Relaxed structures from a DFT study of Si on Al's site at the threading mixed (a+c) dislocation in AlN (P63mc)

They can include metastable forms and reference structures, such as a clean host or a free molecule. Learned potentials proposed many of the starting structures, and made any amorphous part.

The defect in the dipole's cell (Al335N336Si, net moment 1 μB), relaxed in r2SCAN:
672
Lattice="18.421 -18.8895 1.8583 18.7425 18.8895 -2.6399 0 0 9.9566" pbc="T T T"
N 22.888 11.66 -1.553
N 16.707 11.737 -1.474
Al 27.486 7.251 -1.411
N 19.826 11.698 -1.431
N 15.297 14.49 -1.368
Al 25.934 9.865 -1.276
N 18.456 14.418 -1.253
N 21.545 14.379 -1.287
Al 24.437 7.212 -1.084
Al 13.501 9.934 -1.143
Al 26.074 4.578 -1.046
Al 15.115 7.199 -0.996
Al 22.873 9.876 -1.005
Al 24.454 12.527 -1.027
N 17.292 17.149 -0.971
N 20.374 17.098 -0.98
Al 18.263 7.212 -0.884
Al 21.37 7.204 -0.912
Al 16.656 9.916 -0.941
Al 19.786 9.896 -0.895
Al 15.139 12.647 -0.934
Al 16.842 4.513 -0.795
Al 19.966 4.518 -0.767
Al 23.043 4.522 -0.84
Al 18.295 12.599 -0.799
Al 21.399 12.572 -0.829
Al 24.851 1.856 -0.663
Al 27.897 2.012 -0.736
Al 34.456 0.986 -0.631
Al 18.692 1.818 -0.574
Al 21.78 1.818 -0.597
Al 16.942 15.331 -0.608
Al 20.054 15.284 -0.583
Si 29.601 -0.551 -0.537
Al 31.282 1.413 -0.537
Al 23.61 -0.879 -0.377
Al 26.68 -0.784 -0.394
N 31.928 4.784 -0.334
Al 18.886 18.008 -0.279
Al 25.476 -3.563 -0.095
Al 9.438 0.451 -0.069
Al 33.392 3.719 -0.094
N 30.403 -4.306 -0.002
N 7.091 4.412 -0.011
Al 6.543 0.777 0.054
Al 3.481 0.867 0.06
Al 27.201 -6.242 0.201
Al 13.183 -3.678 0.233
Al 28.697 -3.478 0.164
N 28.945 4.736 0.295
N 8.836 7.097 0.311
Al 5.423 3.536 0.39
Al 30.538 3.908 0.526
N 10.375 4.266 0.486
N 27.427 7.285 0.468
N 10.409 9.911 0.471
Al 30.365 -6.145 0.563
N 8.713 -4.661 0.626
Al 8.617 3.431 0.605
N 25.889 9.898 0.609
Al 11.768 -6.366 0.703
Al 7.193 6.205 0.707
N 11.968 7.111 0.661
N 7.167 -7.268 0.784
N 26.054 4.57 0.832
N 24.413 7.218 0.802
N 13.523 9.936 0.774
N 32.652 -1.615 0.922
Al 29.014 6.452 0.879
N 15.13 7.187 0.917
N 22.847 9.893 0.887
N 24.403 12.569 0.861
Al 10.254 -9.01 0.968
Al 10.268 -3.872 0.99
N 13.684 4.407 0.969
Al 10.363 6.12 1.05
N 18.273 7.205 1.019
N 21.368 7.201 0.984
Al 27.465 9.034 1.036
N 16.665 9.919 0.966
N 19.778 9.905 1.004
N 15.156 12.66 0.976
Al 32.234 -3.423 1.109
N 28.026 1.985 1.143
N 16.863 4.492 1.113
N 19.984 4.503 1.133
N 23.055 4.508 1.053
N 18.282 12.618 1.104
N 21.366 12.599 1.068
Al 8.74 -6.409 1.196
N 5.811 -4.571 1.16
N 29.635 -0.824 1.155
N 24.908 1.825 1.235
Al 11.94 8.966 1.206
N 34.516 1.017 1.268
N 12.506 1.609 1.333
N 15.616 1.76 1.318
N 18.717 1.798 1.328
N 21.812 1.8 1.304
Al 25.983 6.359 1.302
N 20.005 15.319 1.319
N 16.901 15.353 1.298
N 31.479 1.244 1.357
Al 27.639 3.784 1.371
Al 13.56 6.254 1.424
Al 24.406 8.993 1.367
Al 13.521 11.773 1.37
N 7.787 -1.965 1.496
N 20.543 -0.909 1.538
N 23.633 -0.901 1.522
N 26.714 -0.837 1.497
Al 12.166 3.436 1.546
Al 22.932 6.307 1.544
Al 15.079 9.016 1.465
Al 22.904 11.657 1.536
N 4.713 -1.834 1.601
N 11.323 -1.328 1.634
N 14.362 -0.995 1.637
N 17.453 -0.919 1.573
Al 34.25 -0.811 1.61
Al 24.629 3.635 1.644
Al 16.719 6.311 1.6
Al 19.844 6.31 1.636
Al 18.223 9.01 1.583
Al 21.331 8.991 1.552
Al 16.692 11.72 1.596
Al 19.824 11.687 1.647
N 18.837 18.049 1.621
N 22.315 -14.389 1.713
N 19.196 -14.341 1.727
Al 7.373 -3.746 1.722
N 22.359 -3.618 1.743
Al 15.329 3.58 1.721
Al 15.26 14.444 1.694
N 19.256 -3.613 1.76
N 25.496 -3.592 1.812
Al 31.293 -0.557 1.766
N 9.412 0.484 1.794
Al 18.461 3.611 1.779
Al 21.561 3.61 1.755
N 33.369 3.753 1.777
Al 18.432 14.391 1.82
Al 21.531 14.358 1.796
Al 18.819 -17.98 1.944
N 16.146 -14.27 1.882
N 20.928 -11.687 1.875
N 24.077 -11.737 1.937
N 22.551 -9.019 1.942
N 20.947 -6.316 1.883
N 24.073 -6.32 1.927
N 16.184 -3.631 1.866
N 6.553 0.818 1.944
Al 23.404 0.919 1.942
Al 26.547 1.009 1.875
N 17.832 -11.643 1.97
N 19.432 -8.99 1.961
N 17.851 -6.303 1.963
Al 4.38 -3.643 1.974
Al 14.135 0.834 2.013
N 3.504 0.896 1.959
Al 17.21 0.897 1.995
Al 20.301 0.905 1.979
Al 29.79 1.874 2.037
Al 33.061 1.958 2.048
N 16.35 -8.967 2.126
N 25.696 -9.03 2.067
N 27.22 -6.272 2.11
N 13.157 -3.753 2.1
N 28.675 -3.522 2.053
Al 17.266 17.115 2.105
Al 20.347 17.072 2.096
Al 20.721 -15.298 2.214
N 14.778 -11.574 2.23
N 14.784 -6.332 2.183
Al 19.033 -1.801 2.213
Al 22.124 -1.798 2.189
Al 25.226 -1.756 2.197
Al 28.323 -1.661 2.181
Al 11.173 0.522 2.18
Al 17.649 -15.261 2.294
Al 15.958 -1.822 2.285
Al 9.486 -1.492 2.334
Al 6.333 -1.018 2.277
Al 3.227 -0.925 2.331
N 5.446 3.572 2.298
Al 22.469 -12.618 2.428
N 13.271 -8.954 2.441
Al 20.827 -4.505 2.384
Al 23.949 -4.494 2.41
Al 12.905 -1.964 2.395
N 30.369 3.699 2.375
Al 19.367 -12.582 2.45
Al 20.984 -9.903 2.515
Al 19.411 -7.197 2.527
Al 22.513 -7.21 2.502
N 30.411 -6.152 2.483
Al 17.75 -4.502 2.456
N 8.63 3.435 2.495
Al 16.309 -12.532 2.63
Al 17.9 -9.877 2.616
Al 24.105 -9.932 2.563
Al 25.651 -7.201 2.613
N 11.716 -6.33 2.583
Al 27.117 -4.43 2.571
N 7.222 6.224 2.616
N 11.725 -11.559 2.653
Al 16.351 -7.194 2.691
Al 14.725 -4.544 2.653
Al 8.187 1.591 2.651
Al 5.102 1.741 2.656
Al 2.019 1.8 2.658
Al 27.247 -9.951 2.761
N 10.201 -8.975 2.849
N 10.142 -3.652 2.762
Al 31.93 4.58 2.751
N 28.96 6.372 2.763
Al 14.846 -9.834 2.871
Al 28.802 -7.128 2.876
N 27.423 8.994 2.919
Al 13.303 -12.427 3.027
Al 13.299 -7.193 3.006
N 32.166 -3.457 2.984
N 10.419 6.122 2.973
N 8.684 -6.351 3.075
Al 11.704 -4.543 3.098
Al 30.428 -4.317 3.08
Al 7.094 4.373 3.051
N 11.974 8.956 3.123
N 25.932 6.318 3.19
Al 11.788 -9.825 3.255
N 27.534 3.679 3.251
N 13.587 6.24 3.334
N 24.37 8.973 3.256
N 13.545 11.784 3.287
Al 10.261 -7.231 3.444
N 12.146 3.448 3.438
Al 29.092 4.635 3.442
N 22.893 6.283 3.438
Al 8.807 7.085 3.372
N 15.096 9.015 3.375
N 21.313 8.984 3.448
N 22.888 11.661 3.426
N 34.203 -0.773 3.506
N 24.562 3.594 3.536
N 16.715 6.298 3.506
N 19.82 6.293 3.536
N 18.221 9.01 3.486
Al 10.381 9.907 3.532
N 16.704 11.74 3.505
N 19.825 11.7 3.547
N 7.275 -3.66 3.589
N 31.255 -0.586 3.637
N 15.307 3.56 3.628
Al 10.422 4.294 3.572
Al 27.485 7.248 3.562
N 15.292 14.5 3.611
Al 8.83 -4.615 3.744
N 18.426 3.586 3.683
N 21.512 3.579 3.654
Al 11.95 7.122 3.722
Al 25.934 9.865 3.703
N 18.454 14.421 3.726
N 21.544 14.38 3.691
N 18.85 -17.951 3.845
N 23.343 0.879 3.843
N 26.449 0.954 3.776
N 29.582 1.367 3.835
Al 13.5 9.937 3.835
Al 7.213 -7.245 3.883
N 4.313 -3.597 3.867
N 14.107 0.799 3.909
N 17.172 0.864 3.894
N 20.254 0.871 3.88
N 33.025 2.029 3.932
Al 26.075 4.586 3.932
Al 24.436 7.214 3.895
Al 32.617 -1.681 3.98
Al 13.66 4.45 4.03
Al 15.115 7.2 3.983
Al 16.655 9.918 4.037
Al 22.872 9.877 3.973
Al 24.454 12.528 3.952
Al 15.136 12.652 4.044
N 20.37 17.1 3.999
N 17.284 17.155 4.011
N 20.738 -15.27 4.117
N 18.99 -1.835 4.113
N 22.08 -1.833 4.091
N 25.176 -1.799 4.099
N 28.252 -1.679 4.072
N 11.154 0.554 4.055
Al 23.044 4.522 4.137
Al 18.263 7.213 4.094
Al 21.37 7.204 4.066
Al 19.785 9.897 4.083
Al 21.398 12.573 4.15
N 17.656 -15.231 4.191
N 15.915 -1.861 4.182
N 9.427 -1.383 4.238
N 6.275 -0.964 4.18
N 3.172 -0.879 4.232
Al 27.903 2.03 4.212
Al 16.842 4.513 4.183
Al 19.966 4.518 4.211
Al 18.294 12.601 4.18
N 19.366 -12.562 4.348
N 22.482 -12.595 4.331
Al 5.824 -4.591 4.257
N 20.796 -4.528 4.284
N 23.931 -4.518 4.318
N 12.884 -2.019 4.275
Al 31.44 1.18 4.347
Al 24.862 1.852 4.302
N 20.978 -9.894 4.415
N 19.385 -7.207 4.424
N 22.504 -7.218 4.407
N 17.707 -4.532 4.351
Al 29.569 -0.491 4.442
Al 34.49 0.972 4.352
Al 12.506 1.674 4.403
Al 15.598 1.791 4.392
Al 18.692 1.817 4.403
Al 21.783 1.818 4.379
Al 16.94 15.333 4.374
Al 20.054 15.285 4.396
N 16.289 -12.519 4.519
N 17.877 -9.873 4.509
N 24.117 -9.925 4.471
N 25.662 -7.21 4.527
N 14.663 -4.582 4.538
N 27.116 -4.452 4.483
N 8.136 1.654 4.542
Al 17.368 -17.045 4.574
N 16.305 -7.213 4.581
Al 7.734 -2.039 4.596
Al 20.518 -0.891 4.615
Al 23.601 -0.879 4.602
Al 26.665 -0.796 4.583
N 1.973 1.843 4.558
N 5.06 1.789 4.556
N 31.827 4.644 4.632
N 27.275 -9.959 4.678
Al 4.682 -1.866 4.678
Al 11.292 -1.21 4.729
Al 14.346 -0.953 4.713
Al 17.434 -0.895 4.65
Al 18.883 18.009 4.702
Al 19.233 -14.374 4.809
Al 22.336 -14.418 4.787
N 14.798 -9.861 4.76
N 28.832 -7.143 4.795
Al 19.241 -3.597 4.839
Al 22.336 -3.6 4.816
N 13.237 -12.509 4.906
N 13.241 -7.227 4.89
Al 25.464 -3.564 4.881
Al 9.438 0.452 4.909
Al 33.389 3.694 4.873
Al 16.193 -14.319 4.972
Al 20.941 -11.7 4.953
Al 24.072 -11.749 5.005
Al 19.44 -8.991 5.042
Al 22.545 -9.017 5.016
Al 17.853 -6.295 5.047
Al 20.938 -6.305 4.96
Al 24.054 -6.306 4.999
N 11.619 -4.625 4.967
N 30.382 -4.3 4.971
Al 16.181 -3.606 4.952
Al 6.544 0.778 5.033
Al 3.483 0.867 5.04
N 7.091 4.413 4.968
Al 17.86 -11.663 5.054
N 11.74 -9.865 5.137
Al 25.677 -9.029 5.135
Al 28.653 -3.473 5.095
Al 16.369 -8.978 5.217
Al 27.193 -6.25 5.182
Al 13.182 -3.679 5.212
Al 14.815 -11.635 5.333
N 10.203 -7.268 5.324
Al 14.803 -6.317 5.278
N 28.984 4.636 5.309
N 8.836 7.098 5.29
Al 5.423 3.537 5.368
N 27.436 7.256 5.439
N 10.409 9.914 5.449
Al 13.312 -8.977 5.536
Al 30.358 -6.137 5.538
N 10.375 4.267 5.464
N 8.713 -4.66 5.605
Al 8.617 3.431 5.583
N 11.968 7.112 5.64
N 25.895 9.888 5.587
Al 11.767 -6.365 5.683
Al 30.539 3.842 5.726
Al 7.193 6.206 5.685
Al 11.786 -11.612 5.755
N 7.167 -7.267 5.763
N 26.06 4.559 5.815
Al 29.015 6.406 5.85
N 24.417 7.213 5.782
N 13.523 9.939 5.752
N 24.406 12.565 5.839
Al 10.255 -9.01 5.949
N 32.623 -1.595 5.895
N 13.683 4.407 5.947
N 15.13 7.188 5.895
N 16.665 9.921 5.944
N 22.849 9.891 5.865
Al 10.268 -3.87 5.971
N 23.052 4.508 6.029
Al 10.363 6.12 6.028
N 18.273 7.206 5.998
N 21.368 7.202 5.962
Al 27.47 9.013 6.011
N 19.778 9.906 5.983
N 21.367 12.599 6.046
N 15.154 12.667 5.953
N 5.811 -4.57 6.138
Al 32.226 -3.42 6.084
N 27.942 1.94 6.093
N 16.862 4.492 6.091
N 19.982 4.504 6.111
N 18.281 12.621 6.082
Al 8.74 -6.408 6.175
N 31.419 1.347 6.243
N 24.882 1.824 6.205
Al 11.94 8.968 6.184
N 29.56 -0.56 6.296
N 34.482 1.031 6.257
N 12.506 1.609 6.311
N 15.615 1.76 6.296
N 18.714 1.798 6.306
N 21.803 1.8 6.281
Al 25.986 6.349 6.284
Al 24.408 8.989 6.345
Al 13.521 11.775 6.347
N 20.005 15.32 6.297
N 16.898 15.359 6.278
Al 27.622 3.731 6.368
Al 13.56 6.254 6.402
Al 15.079 9.017 6.443
N 17.317 -17 6.473
N 7.786 -1.965 6.475
N 20.538 -0.91 6.517
N 23.62 -0.901 6.503
N 26.67 -0.83 6.479
Al 12.165 3.436 6.524
Al 22.932 6.307 6.522
Al 21.332 8.991 6.53
Al 22.905 11.656 6.514
N 4.712 -1.833 6.579
N 11.322 -1.33 6.612
N 14.36 -0.996 6.616
N 17.451 -0.92 6.552
Al 34.243 -0.804 6.59
Al 24.62 3.633 6.62
Al 16.719 6.311 6.579
Al 19.844 6.31 6.614
Al 18.223 9.011 6.561
Al 16.691 11.723 6.574
Al 19.823 11.689 6.626
N 18.831 18.05 6.599
N 22.315 -14.389 6.692
N 19.194 -14.341 6.706
Al 7.373 -3.746 6.701
N 19.254 -3.615 6.739
N 22.356 -3.62 6.721
Al 15.329 3.58 6.7
Al 21.558 3.611 6.733
N 33.365 3.782 6.747
Al 15.258 14.451 6.675
N 16.182 -3.634 6.845
N 25.488 -3.591 6.789
Al 31.305 -0.54 6.757
N 9.412 0.484 6.772
Al 18.459 3.612 6.757
Al 18.431 14.394 6.799
Al 21.53 14.359 6.774
Al 18.828 -17.982 6.924
N 16.133 -14.277 6.859
N 20.927 -11.687 6.853
N 24.077 -11.736 6.915
N 17.826 -11.647 6.947
N 19.43 -8.992 6.939
N 22.551 -9.019 6.92
N 17.847 -6.308 6.942
N 20.945 -6.317 6.861
N 24.073 -6.32 6.905
N 6.552 0.818 6.923
N 3.5 0.897 6.938
Al 23.386 0.918 6.922
Al 26.476 1 6.869
Al 29.55 1.302 6.878
N 25.697 -9.027 7.047
Al 4.38 -3.642 6.953
N 28.661 -3.467 6.992
Al 14.134 0.833 6.992
Al 17.208 0.897 6.973
Al 20.295 0.905 6.958
Al 33.014 1.998 7.044
N 16.341 -8.98 7.106
N 27.223 -6.26 7.093
N 13.156 -3.756 7.079
Al 28.291 -1.624 7.133
Al 17.254 17.123 7.084
Al 20.342 17.073 7.074
Al 20.72 -15.298 7.192
N 14.758 -11.614 7.215
N 14.782 -6.338 7.162
Al 19.03 -1.803 7.192
Al 22.117 -1.801 7.169
Al 25.207 -1.763 7.178
Al 11.173 0.522 7.158
Al 17.648 -15.262 7.272
Al 15.956 -1.824 7.264
Al 9.484 -1.488 7.312
Al 6.332 -1.018 7.255
Al 3.225 -0.925 7.31
N 5.445 3.572 7.276
Al 19.366 -12.583 7.428
Al 22.469 -12.618 7.406
N 13.266 -8.969 7.419
Al 17.749 -4.505 7.435
Al 20.825 -4.507 7.362
Al 23.947 -4.496 7.389
Al 12.904 -1.966 7.374
Al 20.983 -9.903 7.493
Al 24.106 -9.93 7.542
Al 19.409 -7.2 7.506
Al 22.513 -7.211 7.481
N 30.409 -6.141 7.461
Al 27.127 -4.409 7.54
N 8.63 3.435 7.473
N 30.411 3.707 7.509
Al 16.309 -12.542 7.613
N 11.72 -11.592 7.629
Al 17.898 -9.881 7.595
Al 25.653 -7.195 7.591
N 11.716 -6.338 7.561
Al 14.723 -4.549 7.632
Al 8.186 1.591 7.629
Al 5.101 1.742 7.634
Al 2.015 1.801 7.637
N 7.222 6.224 7.595
Al 27.248 -9.949 7.739
Al 16.347 -7.202 7.669
N 10.143 -3.657 7.743
N 28.954 6.384 7.724
Al 14.836 -9.857 7.849
N 10.205 -8.99 7.829
Al 31.96 4.636 7.78
Al 28.803 -7.124 7.855
N 27.422 8.993 7.895
Al 13.281 -12.5 7.985
Al 13.298 -7.204 7.984
N 32.163 -3.442 7.959
Al 7.094 4.373 8.03
N 10.419 6.122 7.951
N 8.686 -6.357 8.053
Al 11.704 -4.549 8.077
Al 30.439 -4.312 8.063
N 11.974 8.956 8.101
Al 11.789 -9.85 8.235
N 27.527 3.646 8.234
N 25.936 6.313 8.172
N 24.371 8.971 8.234
N 13.587 6.239 8.313
Al 8.807 7.085 8.35
N 13.548 11.78 8.264
Al 10.262 -7.242 8.422
N 12.145 3.448 8.416
Al 29.059 4.649 8.404
N 22.893 6.282 8.416
N 15.097 9.013 8.353
N 21.313 8.984 8.426
N 34.181 -0.763 8.48
N 24.557 3.592 8.512
Al 10.422 4.294 8.55
N 16.715 6.297 8.484
N 19.82 6.293 8.514
N 18.222 9.009 8.464
Al 10.382 9.907 8.511
N 7.276 -3.662 8.567
N 15.307 3.559 8.606
N 21.511 3.579 8.633
Al 8.83 -4.621 8.721
N 31.21 -0.574 8.656
N 18.426 3.586 8.661
Al 11.95 7.121 8.7
N 18.84 -17.949 8.826
N 4.314 -3.598 8.845
N 23.338 0.879 8.824
N 26.424 0.958 8.775
N 29.432 1.113 8.765
Al 7.215 -7.252 8.86
N 14.107 0.799 8.887
N 17.172 0.864 8.873
N 20.253 0.871 8.859
N 32.983 2.05 8.925
Al 32.606 -1.656 8.992
N 28.308 -1.62 9.015
N 11.154 0.554 9.033
Al 13.66 4.45 9.008
N 20.737 -15.27 9.095
N 18.993 -1.835 9.092
N 22.086 -1.833 9.071
N 25.196 -1.8 9.082
N 17.653 -15.228 9.168
Al 5.824 -4.594 9.235
N 15.917 -1.861 9.16
N 9.427 -1.383 9.216
N 6.274 -0.965 9.158
N 3.17 -0.88 9.21
N 19.367 -12.561 9.325
N 22.482 -12.594 9.309
N 17.709 -4.531 9.329
N 20.8 -4.527 9.263
N 23.939 -4.516 9.298
N 12.885 -2.019 9.253
N 20.979 -9.893 9.394
N 24.119 -9.923 9.45
N 19.387 -7.206 9.403
N 22.507 -7.216 9.385
Al 12.506 1.674 9.381
Al 15.598 1.791 9.37
N 16.295 -12.513 9.499
N 17.88 -9.87 9.487
N 25.667 -7.203 9.504
N 14.664 -4.581 9.516
N 27.147 -4.427 9.461
N 8.135 1.653 9.52
N 1.969 1.842 9.536
N 5.059 1.788 9.534
Al 17.353 -17.04 9.556
N 16.307 -7.209 9.558
Al 7.734 -2.041 9.573
Al 17.436 -0.895 9.628
Al 20.521 -0.891 9.594
N 27.276 -9.958 9.656
N 14.802 -9.851 9.733
Al 4.681 -1.866 9.656
Al 11.293 -1.21 9.708
Al 14.347 -0.952 9.691
Al 19.232 -14.373 9.787
Al 22.336 -14.417 9.765
N 28.836 -7.142 9.773
Al 19.243 -3.596 9.817
Al 22.341 -3.6 9.795
N 13.244 -12.485 9.858
Al 20.942 -11.699 9.931
N 13.242 -7.225 9.868
Al 20.94 -6.304 9.938
N 11.621 -4.626 9.946
Al 16.182 -3.606 9.93
Al 16.196 -14.312 9.952
Al 17.864 -11.659 10.034
Al 24.073 -11.748 9.984
Al 19.442 -8.989 10.02
Al 22.546 -9.016 9.994
Al 17.855 -6.293 10.025
Al 24.057 -6.304 9.978
N 11.742 -9.864 10.115
Al 25.679 -9.026 10.113
Al 16.372 -8.973 10.193
Al 14.817 -11.62 10.302
N 10.204 -7.269 10.301
Al 14.805 -6.315 10.255
Al 13.313 -8.975 10.513
Al 11.786 -11.612 10.73
N 17.304 -16.998 11.452
